Relaxed structures from a DFT study of an adlayer of N(CH3)2 on Mo(111)

They can include metastable forms and reference structures, such as a clean host or a free molecule. Learned potentials proposed many of the starting structures, and made any amorphous part.

A slab (C2H6Mo84N), relaxed in rev-vdW-DF2 with the first 42 atoms held:
93
Lattice="11.7814 0 0 -5.8907 10.203 0 0 0 27.5" pbc="T T F"
Mo 9.257 0.486 6
Mo 1.683 1.943 6
Mo 5.891 3.401 6
Mo -1.683 4.859 6
Mo 2.525 6.316 6
Mo 6.732 7.774 6
Mo -0.841 9.231 6
Mo 6.732 0.972 6.909
Mo -0.841 2.429 6.909
Mo 3.366 3.887 6.909
Mo 7.574 5.344 6.909
Mo 0 6.802 6.909
Mo 4.208 8.26 6.909
Mo -3.366 9.717 6.909
Mo 0 0 7.818
Mo 4.208 1.458 7.818
Mo 8.415 2.915 7.818
Mo 0.842 4.373 7.818
Mo 5.049 5.83 7.818
Mo -2.525 7.288 7.818
Mo 1.683 8.745 7.818
Mo 9.257 0.486 8.727
Mo 1.683 1.943 8.727
Mo 5.891 3.401 8.727
Mo -1.683 4.859 8.727
Mo 2.525 6.316 8.727
Mo 6.732 7.774 8.727
Mo -0.841 9.231 8.727
Mo 6.732 0.972 9.636
Mo -0.841 2.429 9.636
Mo 3.366 3.887 9.636
Mo 7.574 5.344 9.636
Mo 0 6.802 9.636
Mo 4.208 8.26 9.636
Mo -3.366 9.717 9.636
Mo 0 0 10.545
Mo 4.208 1.458 10.545
Mo 8.415 2.915 10.545
Mo 0.842 4.373 10.545
Mo 5.049 5.83 10.545
Mo -2.525 7.288 10.545
Mo 1.683 8.745 10.545
Mo 9.261 0.486 11.466
Mo 1.682 1.944 11.466
Mo 5.892 3.401 11.464
Mo -1.681 4.858 11.465
Mo 2.525 6.314 11.467
Mo 6.731 7.774 11.467
Mo -0.841 9.235 11.465
Mo 6.736 0.976 12.4
Mo -0.832 2.422 12.356
Mo 3.359 3.882 12.397
Mo 7.572 5.33 12.398
Mo -0.002 6.796 12.391
Mo 4.208 8.256 12.393
Mo -3.371 9.715 12.399
Mo -0.006 0.015 13.301
Mo 4.206 1.457 13.294
Mo 8.431 2.911 13.298
Mo 0.827 4.354 13.301
Mo 5.047 5.827 13.288
Mo -2.536 7.289 13.292
Mo 1.672 8.748 13.289
Mo 9.258 0.497 14.25
Mo -1.688 4.842 14.241
Mo 1.658 1.945 14.295
Mo 5.884 3.397 14.281
Mo 2.511 6.303 14.284
Mo 6.722 7.778 14.286
Mo -0.847 9.238 14.281
Mo 6.753 0.993 15.031
Mo 3.35 3.883 15.027
Mo 7.578 5.312 15.027
Mo -0.019 6.797 15.012
Mo 4.19 8.26 15.013
Mo -3.376 9.723 15.028
Mo -0.86 2.423 15.091
Mo 4.209 1.458 15.742
Mo 5.043 5.824 15.736
Mo -2.539 7.296 15.733
Mo 1.67 8.727 15.733
Mo 8.417 2.916 15.829
Mo 0.878 4.441 15.78
Mo 5.906 10.111 15.775
N 10.155 2.59 17.143
H 9.777 0.519 17.424
H -1.129 4.644 17.355
C -1.06 3.696 17.923
C 10.228 1.371 17.961
H -0.496 1.134 18.226
H 0.002 3.488 18.197
H 9.684 1.49 18.919
H -1.603 3.85 18.877

A slab (C4H12Mo84N2), relaxed in rev-vdW-DF2 with the first 42 atoms held:
102
Lattice="11.7814 0 0 -5.8907 10.203 0 0 0 27.5" pbc="T T F"
Mo 9.257 0.486 6
Mo 1.683 1.943 6
Mo 5.891 3.401 6
Mo -1.683 4.859 6
Mo 2.525 6.316 6
Mo 6.732 7.774 6
Mo -0.841 9.231 6
Mo 6.732 0.972 6.909
Mo -0.841 2.429 6.909
Mo 3.366 3.887 6.909
Mo 7.574 5.344 6.909
Mo 0 6.802 6.909
Mo 4.208 8.26 6.909
Mo -3.366 9.717 6.909
Mo 0 0 7.818
Mo 4.208 1.458 7.818
Mo 8.415 2.915 7.818
Mo 0.842 4.373 7.818
Mo 5.049 5.83 7.818
Mo -2.525 7.288 7.818
Mo 1.683 8.745 7.818
Mo 9.257 0.486 8.727
Mo 1.683 1.943 8.727
Mo 5.891 3.401 8.727
Mo -1.683 4.859 8.727
Mo 2.525 6.316 8.727
Mo 6.732 7.774 8.727
Mo -0.841 9.231 8.727
Mo 6.732 0.972 9.636
Mo -0.841 2.429 9.636
Mo 3.366 3.887 9.636
Mo 7.574 5.344 9.636
Mo 0 6.802 9.636
Mo 4.208 8.26 9.636
Mo -3.366 9.717 9.636
Mo 0 0 10.545
Mo 4.208 1.458 10.545
Mo 8.415 2.915 10.545
Mo 0.842 4.373 10.545
Mo 5.049 5.83 10.545
Mo -2.525 7.288 10.545
Mo 1.683 8.745 10.545
Mo 9.259 0.487 11.468
Mo 1.682 1.946 11.466
Mo 5.895 3.401 11.466
Mo -1.683 4.858 11.467
Mo 2.525 6.313 11.464
Mo 6.733 7.773 11.467
Mo -0.841 9.231 11.467
Mo 6.738 0.977 12.39
Mo -0.835 2.425 12.353
Mo 3.364 3.891 12.395
Mo 7.583 5.328 12.354
Mo -0.006 6.795 12.385
Mo 4.208 8.248 12.387
Mo -3.37 9.713 12.387
Mo 11.768 0.017 13.304
Mo 4.201 1.459 13.295
Mo 8.43 2.927 13.308
Mo 0.83 4.354 13.306
Mo 5.066 5.824 13.299
Mo -2.546 7.27 13.307
Mo 1.676 8.746 13.291
Mo 9.253 0.505 14.236
Mo 5.896 3.406 14.235
Mo -1.702 4.841 14.249
Mo 6.724 7.763 14.23
Mo 1.661 1.949 14.274
Mo 2.509 6.302 14.263
Mo -0.852 9.224 14.262
Mo 6.743 0.995 15.023
Mo 3.378 3.905 15.032
Mo -0.024 6.799 15.017
Mo 4.2 8.232 15.017
Mo -3.39 9.717 15.017
Mo -0.862 2.429 15.097
Mo 7.558 5.309 15.097
Mo 4.208 1.44 15.733
Mo 1.673 8.723 15.731
Mo 0.893 4.445 15.775
Mo 5.045 5.827 15.821
Mo -2.485 7.364 15.769
Mo 5.9 10.122 15.768
Mo 8.431 2.852 15.861
N 6.77 5.482 17.146
N 10.183 2.535 17.165
H 9.895 0.443 17.39
H 6.458 3.394 17.384
H -1.192 4.603 17.43
H 7.248 7.538 17.38
C 10.318 1.302 17.947
C 7.3 6.59 17.948
C -1.06 3.643 17.962
C 6.821 4.264 17.965
H -0.393 1.104 18.2
H 0.023 3.485 18.184
H 7.855 4.077 18.334
H -3.427 6.392 18.255
H 9.775 1.362 18.912
H -1.564 3.726 18.948
H 6.177 4.345 18.864
H 6.722 6.734 18.884

A slab (C4H12Mo84N2), relaxed in rev-vdW-DF2 with the first 42 atoms held:
102
Lattice="11.7814 0 0 -5.8907 10.203 0 0 0 27.5" pbc="T T F"
Mo 9.257 0.486 6
Mo 1.683 1.943 6
Mo 5.891 3.401 6
Mo -1.683 4.859 6
Mo 2.525 6.316 6
Mo 6.732 7.774 6
Mo -0.841 9.231 6
Mo 6.732 0.972 6.909
Mo -0.841 2.429 6.909
Mo 3.366 3.887 6.909
Mo 7.574 5.344 6.909
Mo 0 6.802 6.909
Mo 4.208 8.26 6.909
Mo -3.366 9.717 6.909
Mo 0 0 7.818
Mo 4.208 1.458 7.818
Mo 8.415 2.915 7.818
Mo 0.842 4.373 7.818
Mo 5.049 5.83 7.818
Mo -2.525 7.288 7.818
Mo 1.683 8.745 7.818
Mo 9.257 0.486 8.727
Mo 1.683 1.943 8.727
Mo 5.891 3.401 8.727
Mo -1.683 4.859 8.727
Mo 2.525 6.316 8.727
Mo 6.732 7.774 8.727
Mo -0.841 9.231 8.727
Mo 6.732 0.972 9.636
Mo -0.841 2.429 9.636
Mo 3.366 3.887 9.636
Mo 7.574 5.344 9.636
Mo 0 6.802 9.636
Mo 4.208 8.26 9.636
Mo -3.366 9.717 9.636
Mo 0 0 10.545
Mo 4.208 1.458 10.545
Mo 8.415 2.915 10.545
Mo 0.842 4.373 10.545
Mo 5.049 5.83 10.545
Mo -2.525 7.288 10.545
Mo 1.683 8.745 10.545
Mo 9.259 0.486 11.468
Mo 1.682 1.944 11.468
Mo 5.889 3.399 11.467
Mo -1.686 4.862 11.466
Mo 2.519 6.318 11.463
Mo 6.734 7.776 11.466
Mo -0.843 9.234 11.467
Mo 6.727 0.965 12.389
Mo -0.832 2.425 12.395
Mo 3.355 3.877 12.394
Mo 7.581 5.346 12.39
Mo -0.014 6.807 12.354
Mo 4.205 8.258 12.382
Mo -3.369 9.719 12.352
Mo 4.187 1.448 13.306
Mo 8.414 2.911 13.292
Mo 0.826 4.394 13.3
Mo 5.046 5.816 13.292
Mo -2.518 7.307 13.307
Mo 1.664 8.726 13.305
Mo -5.875 10.201 13.302
Mo -1.682 4.869 14.237
Mo 2.499 6.31 14.23
Mo 6.75 7.779 14.234
Mo 9.258 0.479 14.27
Mo 1.679 1.924 14.278
Mo 5.87 3.388 14.266
Mo -0.862 9.211 14.25
Mo 6.725 0.953 15.016
Mo -0.829 2.445 15.032
Mo 3.321 3.889 15.031
Mo 7.593 5.358 15.02
Mo 4.211 8.231 15.002
Mo -0.039 6.791 15.101
Mo -3.368 9.697 15.098
Mo 8.393 2.904 15.731
Mo 5.046 5.813 15.729
Mo 11.677 0.008 15.775
Mo 4.252 1.528 15.769
Mo 0.828 4.376 15.822
Mo 1.749 8.813 15.768
Mo -2.602 7.298 15.863
N 0.25 6.036 17.148
N -3.183 8.984 17.168
H 6.548 8.453 17.34
H -1.772 5.43 17.398
H 2.221 6.794 17.37
H -1.184 9.623 17.483
C 1.278 6.717 17.943
C -4.441 8.972 17.92
C -0.958 5.91 17.975
C -2.162 9.641 17.992
H 3.446 0.495 18.211
H 0.939 7.736 18.248
H -4.763 10.009 18.177
H -1.287 6.904 18.351
H -0.779 5.279 18.87
H 1.505 6.168 18.88
H -4.346 8.428 18.882
H -2.05 9.143 18.978

A slab (C4H12Mo84N2), relaxed in rev-vdW-DF2 with the first 42 atoms held:
102
Lattice="11.7814 0 0 -5.8907 10.203 0 0 0 27.5" pbc="T T F"
Mo 9.257 0.486 6
Mo 1.683 1.943 6
Mo 5.891 3.401 6
Mo -1.683 4.859 6
Mo 2.525 6.316 6
Mo 6.732 7.774 6
Mo -0.841 9.231 6
Mo 6.732 0.972 6.909
Mo -0.841 2.429 6.909
Mo 3.366 3.887 6.909
Mo 7.574 5.344 6.909
Mo 0 6.802 6.909
Mo 4.208 8.26 6.909
Mo -3.366 9.717 6.909
Mo 0 0 7.818
Mo 4.208 1.458 7.818
Mo 8.415 2.915 7.818
Mo 0.842 4.373 7.818
Mo 5.049 5.83 7.818
Mo -2.525 7.288 7.818
Mo 1.683 8.745 7.818
Mo 9.257 0.486 8.727
Mo 1.683 1.943 8.727
Mo 5.891 3.401 8.727
Mo -1.683 4.859 8.727
Mo 2.525 6.316 8.727
Mo 6.732 7.774 8.727
Mo -0.841 9.231 8.727
Mo 6.732 0.972 9.636
Mo -0.841 2.429 9.636
Mo 3.366 3.887 9.636
Mo 7.574 5.344 9.636
Mo 0 6.802 9.636
Mo 4.208 8.26 9.636
Mo -3.366 9.717 9.636
Mo 0 0 10.545
Mo 4.208 1.458 10.545
Mo 8.415 2.915 10.545
Mo 0.842 4.373 10.545
Mo 5.049 5.83 10.545
Mo -2.525 7.288 10.545
Mo 1.683 8.745 10.545
Mo 9.255 0.491 11.463
Mo 1.685 1.942 11.467
Mo 5.886 3.404 11.467
Mo -1.684 4.862 11.462
Mo 2.529 6.315 11.467
Mo 6.732 7.77 11.47
Mo -0.842 9.232 11.469
Mo 6.736 0.975 12.396
Mo -0.846 2.432 12.393
Mo 3.377 3.881 12.357
Mo 7.561 5.35 12.355
Mo -0.002 6.791 12.386
Mo 4.209 8.249 12.384
Mo -3.367 9.71 12.391
Mo 11.768 0.004 13.294
Mo 4.203 1.467 13.308
Mo 8.405 2.934 13.299
Mo 0.858 4.359 13.297
Mo 5.051 5.812 13.319
Mo -2.541 7.276 13.299
Mo 1.674 8.747 13.293
Mo 1.679 1.952 14.239
Mo -1.707 4.856 14.226
Mo 2.53 6.296 14.231
Mo 9.249 0.492 14.258
Mo 5.878 3.411 14.257
Mo 6.724 7.744 14.279
Mo -0.861 9.23 14.272
Mo 6.751 0.996 15.032
Mo -0.859 2.455 15.032
Mo 0.006 6.76 15.011
Mo 4.191 8.252 15.016
Mo -3.39 9.711 15.018
Mo 3.352 3.872 15.102
Mo 7.563 5.329 15.094
Mo 1.666 8.758 15.731
Mo 5.87 10.188 15.733
Mo 4.225 1.356 15.765
Mo 8.428 2.923 15.822
Mo 0.83 4.369 15.812
Mo 5.01 5.917 15.81
Mo -2.462 7.347 15.769
N 7.861 4.581 17.149
N 2.531 4.052 17.152
H -1.965 5.382 17.35
H 2.191 1.972 17.419
H 5.887 3.877 17.441
H 3.047 6.107 17.377
C -2.907 5.303 17.925
C 2.546 2.845 17.993
C 6.661 4.45 17.981
C 2.956 5.184 17.986
H -3.27 6.322 18.206
H 6.263 5.455 18.262
H 3.569 2.645 18.383
H 3.916 4.967 18.498
H 2.215 5.406 18.781
H 1.884 2.957 18.875
H 6.878 3.921 18.932
H -2.669 4.784 18.876

A slab (C4H12Mo84N2), relaxed in rev-vdW-DF2 with the first 42 atoms held:
102
Lattice="11.7814 0 0 -5.8907 10.203 0 0 0 27.5" pbc="T T F"
Mo 9.257 0.486 6
Mo 1.683 1.943 6
Mo 5.891 3.401 6
Mo -1.683 4.859 6
Mo 2.525 6.316 6
Mo 6.732 7.774 6
Mo -0.841 9.231 6
Mo 6.732 0.972 6.909
Mo -0.841 2.429 6.909
Mo 3.366 3.887 6.909
Mo 7.574 5.344 6.909
Mo 0 6.802 6.909
Mo 4.208 8.26 6.909
Mo -3.366 9.717 6.909
Mo 0 0 7.818
Mo 4.208 1.458 7.818
Mo 8.415 2.915 7.818
Mo 0.842 4.373 7.818
Mo 5.049 5.83 7.818
Mo -2.525 7.288 7.818
Mo 1.683 8.745 7.818
Mo 9.257 0.486 8.727
Mo 1.683 1.943 8.727
Mo 5.891 3.401 8.727
Mo -1.683 4.859 8.727
Mo 2.525 6.316 8.727
Mo 6.732 7.774 8.727
Mo -0.841 9.231 8.727
Mo 6.732 0.972 9.636
Mo -0.841 2.429 9.636
Mo 3.366 3.887 9.636
Mo 7.574 5.344 9.636
Mo 0 6.802 9.636
Mo 4.208 8.26 9.636
Mo -3.366 9.717 9.636
Mo 0 0 10.545
Mo 4.208 1.458 10.545
Mo 8.415 2.915 10.545
Mo 0.842 4.373 10.545
Mo 5.049 5.83 10.545
Mo -2.525 7.288 10.545
Mo 1.683 8.745 10.545
Mo 9.253 0.49 11.468
Mo 1.687 1.947 11.465
Mo 5.896 3.4 11.47
Mo -1.684 4.858 11.468
Mo 2.524 6.319 11.461
Mo 6.732 7.773 11.465
Mo -0.843 9.231 11.468
Mo 6.727 0.98 12.356
Mo -0.846 2.429 12.386
Mo 3.375 3.886 12.397
Mo 7.581 5.332 12.357
Mo 0 6.802 12.392
Mo 4.197 8.246 12.393
Mo -3.366 9.713 12.381
Mo 4.218 1.46 13.308
Mo 8.397 2.917 13.319
Mo 0.84 4.373 13.294
Mo 5.064 5.829 13.302
Mo -2.538 7.263 13.304
Mo 1.669 8.763 13.298
Mo 5.879 10.199 13.294
Mo 9.229 0.488 14.231
Mo 6.722 7.757 14.224
Mo -0.846 9.229 14.236
Mo 1.694 1.95 14.262
Mo 5.897 3.396 14.259
Mo -1.71 4.851 14.273
Mo 2.517 6.308 14.256
Mo -0.846 2.421 15.016
Mo 3.382 3.906 15.037
Mo 0.002 6.82 15.028
Mo 4.174 8.237 15.028
Mo -3.377 9.702 15.004
Mo 6.724 0.958 15.1
Mo 7.551 5.334 15.096
Mo 0.003 0.014 15.727
Mo 0.843 4.375 15.739
Mo 4.11 1.456 15.77
Mo 8.499 2.9 15.805
Mo 5.039 5.851 15.822
Mo -2.5 7.339 15.769
Mo 1.668 8.735 15.816
N 6.757 5.534 17.15
N 6.995 0.172 17.156
H 7.307 7.578 17.329
H 8.976 0.908 17.408
H -0.931 9.812 17.391
H 6.325 3.485 17.457
C 7.329 6.642 17.922
C 5.782 0.06 17.977
C 8.059 0.729 18.003
C 6.779 4.335 17.995
H -3.407 6.41 18.236
H 7.825 4.08 18.29
H 5.468 1.056 18.364
H 7.733 1.673 18.488
H 8.336 0.032 18.819
H 6.213 4.49 18.936
H 6.756 6.837 18.852
H 0.055 9.614 18.862

A slab (C6H18Mo84N3), relaxed in rev-vdW-DF2 with the first 42 atoms held:
111
Lattice="11.7814 0 0 -5.8907 10.203 0 0 0 27.5" pbc="T T F"
Mo 9.257 0.486 6
Mo 1.683 1.943 6
Mo 5.891 3.401 6
Mo -1.683 4.859 6
Mo 2.525 6.316 6
Mo 6.732 7.774 6
Mo -0.841 9.231 6
Mo 6.732 0.972 6.909
Mo -0.841 2.429 6.909
Mo 3.366 3.887 6.909
Mo 7.574 5.344 6.909
Mo 0 6.802 6.909
Mo 4.208 8.26 6.909
Mo -3.366 9.717 6.909
Mo 0 0 7.818
Mo 4.208 1.458 7.818
Mo 8.415 2.915 7.818
Mo 0.842 4.373 7.818
Mo 5.049 5.83 7.818
Mo -2.525 7.288 7.818
Mo 1.683 8.745 7.818
Mo 9.257 0.486 8.727
Mo 1.683 1.943 8.727
Mo 5.891 3.401 8.727
Mo -1.683 4.859 8.727
Mo 2.525 6.316 8.727
Mo 6.732 7.774 8.727
Mo -0.841 9.231 8.727
Mo 6.732 0.972 9.636
Mo -0.841 2.429 9.636
Mo 3.366 3.887 9.636
Mo 7.574 5.344 9.636
Mo 0 6.802 9.636
Mo 4.208 8.26 9.636
Mo -3.366 9.717 9.636
Mo 0 0 10.545
Mo 4.208 1.458 10.545
Mo 8.415 2.915 10.545
Mo 0.842 4.373 10.545
Mo 5.049 5.83 10.545
Mo -2.525 7.288 10.545
Mo 1.683 8.745 10.545
Mo 9.258 0.486 11.467
Mo 1.68 1.946 11.468
Mo 5.89 3.4 11.468
Mo -1.687 4.86 11.468
Mo 2.52 6.316 11.466
Mo 6.732 7.777 11.466
Mo -0.846 9.233 11.466
Mo 6.729 0.967 12.379
Mo -0.838 2.435 12.352
Mo 3.353 3.877 12.385
Mo 7.583 5.341 12.386
Mo -0.016 6.802 12.351
Mo 4.212 8.261 12.379
Mo -3.377 9.718 12.353
Mo 0.006 0.017 13.307
Mo 4.186 1.442 13.31
Mo 8.434 2.909 13.307
Mo 0.812 4.381 13.309
Mo 5.046 5.82 13.296
Mo -2.52 7.309 13.309
Mo 1.667 8.72 13.307
Mo 9.268 0.485 14.219
Mo 1.665 1.928 14.239
Mo 5.884 3.392 14.25
Mo -1.68 4.852 14.241
Mo 2.493 6.299 14.213
Mo 6.746 7.78 14.225
Mo -0.862 9.211 14.233
Mo 6.738 0.941 15.008
Mo 3.324 3.882 15.024
Mo 7.589 5.354 15.026
Mo 4.227 8.257 15.009
Mo -0.823 2.425 15.101
Mo -0.038 6.787 15.099
Mo -3.407 9.701 15.108
Mo 5.043 5.817 15.729
Mo 4.268 1.537 15.761
Mo 8.297 2.922 15.771
Mo 0.869 4.421 15.848
Mo 1.741 8.798 15.764
Mo 11.698 0.005 15.854
Mo -2.598 7.298 15.851
N -0.639 1.688 17.17
N 0.271 6.088 17.166
N -3.173 8.967 17.174
H 9.086 1.187 17.349
H -1.716 5.395 17.448
H 2.219 6.909 17.354
H 6.569 8.407 17.388
H -1.189 9.681 17.429
H 1.374 2.287 17.475
C 9.89 1.687 17.93
C 1.278 6.824 17.934
C 0.402 2.307 17.998
C -0.934 5.957 17.993
C -4.392 8.858 17.984
C -2.148 9.641 17.978
H 3.428 0.475 18.242
H 9.58 2.725 18.199
H 0.908 7.841 18.212
H 0.141 3.361 18.25
H -1.327 6.955 18.288
H -4.699 9.85 18.378
H 9.982 1.13 18.886
H -0.727 5.419 18.942
H 1.533 6.313 18.885
H -4.245 8.2 18.865
H -1.969 9.12 18.942
H 0.518 1.786 18.972

A slab (C6H18Mo84N3), relaxed in rev-vdW-DF2 with the first 42 atoms held:
111
Lattice="11.7814 0 0 -5.8907 10.203 0 0 0 27.5" pbc="T T F"
Mo 9.257 0.486 6
Mo 1.683 1.943 6
Mo 5.891 3.401 6
Mo -1.683 4.859 6
Mo 2.525 6.316 6
Mo 6.732 7.774 6
Mo -0.841 9.231 6
Mo 6.732 0.972 6.909
Mo -0.841 2.429 6.909
Mo 3.366 3.887 6.909
Mo 7.574 5.344 6.909
Mo 0 6.802 6.909
Mo 4.208 8.26 6.909
Mo -3.366 9.717 6.909
Mo 0 0 7.818
Mo 4.208 1.458 7.818
Mo 8.415 2.915 7.818
Mo 0.842 4.373 7.818
Mo 5.049 5.83 7.818
Mo -2.525 7.288 7.818
Mo 1.683 8.745 7.818
Mo 9.257 0.486 8.727
Mo 1.683 1.943 8.727
Mo 5.891 3.401 8.727
Mo -1.683 4.859 8.727
Mo 2.525 6.316 8.727
Mo 6.732 7.774 8.727
Mo -0.841 9.231 8.727
Mo 6.732 0.972 9.636
Mo -0.841 2.429 9.636
Mo 3.366 3.887 9.636
Mo 7.574 5.344 9.636
Mo 0 6.802 9.636
Mo 4.208 8.26 9.636
Mo -3.366 9.717 9.636
Mo 0 0 10.545
Mo 4.208 1.458 10.545
Mo 8.415 2.915 10.545
Mo 0.842 4.373 10.545
Mo 5.049 5.83 10.545
Mo -2.525 7.288 10.545
Mo 1.683 8.745 10.545
Mo 9.258 0.486 11.467
Mo 1.68 1.946 11.468
Mo 5.891 3.4 11.468
Mo -1.687 4.86 11.468
Mo 2.52 6.316 11.466
Mo 6.732 7.777 11.466
Mo -0.845 9.233 11.466
Mo 6.729 0.967 12.379
Mo -0.838 2.436 12.352
Mo 3.353 3.877 12.385
Mo 7.584 5.342 12.386
Mo -0.016 6.802 12.351
Mo 4.213 8.262 12.379
Mo -3.377 9.718 12.353
Mo 0.006 0.017 13.307
Mo 4.186 1.442 13.31
Mo 8.433 2.909 13.307
Mo 0.812 4.381 13.309
Mo 5.046 5.82 13.296
Mo -2.52 7.31 13.309
Mo 1.667 8.72 13.307
Mo 9.268 0.486 14.219
Mo 1.665 1.928 14.239
Mo -1.68 4.852 14.242
Mo 2.493 6.299 14.213
Mo 6.747 7.78 14.225
Mo -0.862 9.212 14.233
Mo 5.884 3.392 14.25
Mo 6.738 0.942 15.008
Mo 3.324 3.882 15.024
Mo 7.59 5.355 15.026
Mo 4.227 8.257 15.01
Mo -0.823 2.425 15.102
Mo -0.037 6.788 15.098
Mo -3.408 9.701 15.107
Mo 5.044 5.818 15.729
Mo 4.268 1.537 15.762
Mo 8.298 2.923 15.77
Mo 0.868 4.422 15.848
Mo 1.742 8.797 15.764
Mo 11.699 0.006 15.855
Mo -2.596 7.3 15.852
N -0.636 1.688 17.172
N 0.272 6.09 17.165
N -3.169 8.97 17.173
H 9.09 1.185 17.355
H -1.726 5.424 17.442
H 2.225 6.9 17.354
H 6.58 8.391 17.396
H -1.191 9.703 17.417
H 1.374 2.3 17.469
C 9.895 1.681 17.936
C 1.284 6.819 17.935
C 0.404 2.31 17.998
C -0.934 5.97 17.992
C -4.384 8.853 17.988
C -2.147 9.656 17.97
H 3.418 0.487 18.235
H 9.586 2.717 18.213
H 0.92 7.836 18.216
H 0.137 3.36 18.257
H -1.31 6.972 18.297
H -4.701 9.845 18.377
H 9.992 1.117 18.887
H -0.737 5.418 18.935
H 1.536 6.303 18.884
H -4.227 8.202 18.873
H -1.958 9.138 18.935
H 0.531 1.783 18.967

A slab (C6H18Mo84N3), relaxed in rev-vdW-DF2 with the first 42 atoms held:
111
Lattice="11.7814 0 0 -5.8907 10.203 0 0 0 27.5" pbc="T T F"
Mo 9.257 0.486 6
Mo 1.683 1.943 6
Mo 5.891 3.401 6
Mo -1.683 4.859 6
Mo 2.525 6.316 6
Mo 6.732 7.774 6
Mo -0.841 9.231 6
Mo 6.732 0.972 6.909
Mo -0.841 2.429 6.909
Mo 3.366 3.887 6.909
Mo 7.574 5.344 6.909
Mo 0 6.802 6.909
Mo 4.208 8.26 6.909
Mo -3.366 9.717 6.909
Mo 0 0 7.818
Mo 4.208 1.458 7.818
Mo 8.415 2.915 7.818
Mo 0.842 4.373 7.818
Mo 5.049 5.83 7.818
Mo -2.525 7.288 7.818
Mo 1.683 8.745 7.818
Mo 9.257 0.486 8.727
Mo 1.683 1.943 8.727
Mo 5.891 3.401 8.727
Mo -1.683 4.859 8.727
Mo 2.525 6.316 8.727
Mo 6.732 7.774 8.727
Mo -0.841 9.231 8.727
Mo 6.732 0.972 9.636
Mo -0.841 2.429 9.636
Mo 3.366 3.887 9.636
Mo 7.574 5.344 9.636
Mo 0 6.802 9.636
Mo 4.208 8.26 9.636
Mo -3.366 9.717 9.636
Mo 0 0 10.545
Mo 4.208 1.458 10.545
Mo 8.415 2.915 10.545
Mo 0.842 4.373 10.545
Mo 5.049 5.83 10.545
Mo -2.525 7.288 10.545
Mo 1.683 8.745 10.545
Mo 9.255 0.483 11.467
Mo 1.68 1.95 11.471
Mo 5.892 3.402 11.466
Mo -1.676 4.857 11.472
Mo 2.519 6.311 11.472
Mo 6.732 7.773 11.458
Mo -0.843 9.233 11.467
Mo 6.73 0.967 12.373
Mo -0.842 2.438 12.355
Mo 3.353 3.877 12.353
Mo 7.575 5.348 12.391
Mo 0.008 6.789 12.356
Mo 4.213 8.249 12.389
Mo -3.375 9.71 12.389
Mo 11.764 0.015 13.301
Mo 4.186 1.47 13.31
Mo 8.431 2.919 13.31
Mo 0.838 4.37 13.339
Mo 5.035 5.808 13.302
Mo -2.506 7.287 13.302
Mo 1.675 8.723 13.311
Mo 9.256 0.478 14.219
Mo 1.663 1.957 14.238
Mo 5.886 3.408 14.214
Mo -1.669 4.856 14.24
Mo 2.508 6.292 14.234
Mo 6.724 7.771 14.231
Mo -0.858 9.223 14.218
Mo 6.725 0.969 14.998
Mo 7.563 5.372 15.031
Mo 4.228 8.243 15.031
Mo -3.4 9.695 15.029
Mo -0.85 2.412 15.102
Mo 3.368 3.887 15.103
Mo -0.016 6.804 15.103
Mo 4.235 1.387 15.758
Mo 8.334 2.909 15.759
Mo 0.83 4.37 15.83
Mo 5.064 5.824 15.813
Mo -2.544 7.306 15.815
Mo 1.708 8.804 15.758
Mo 5.868 10.178 15.813
N -0.573 1.609 17.164
N 3.925 4.529 17.163
N -0.857 6.966 17.163
H 9.164 1.079 17.387
H 1.42 2.28 17.426
H 5.405 3.022 17.385
H -1.259 4.902 17.423
H 2.346 5.918 17.43
H -0.304 9.004 17.387
C 9.993 1.508 17.981
C 0.497 2.14 18.018
C 4.625 3.53 17.981
C 2.935 5.192 18.021
C -0.927 5.773 18.017
C -0.342 8.071 17.981
H 9.694 2.504 18.379
H 3.912 2.777 18.387
H 0.673 7.837 18.376
H 0.195 3.101 18.486
H 2.259 4.451 18.498
H 0.056 5.562 18.49
H 0.737 1.444 18.849
H 3.424 5.752 18.845
H -1.654 5.908 18.844
H 10.143 0.844 18.857
H 5.131 3.997 18.851
H -0.991 8.268 18.858
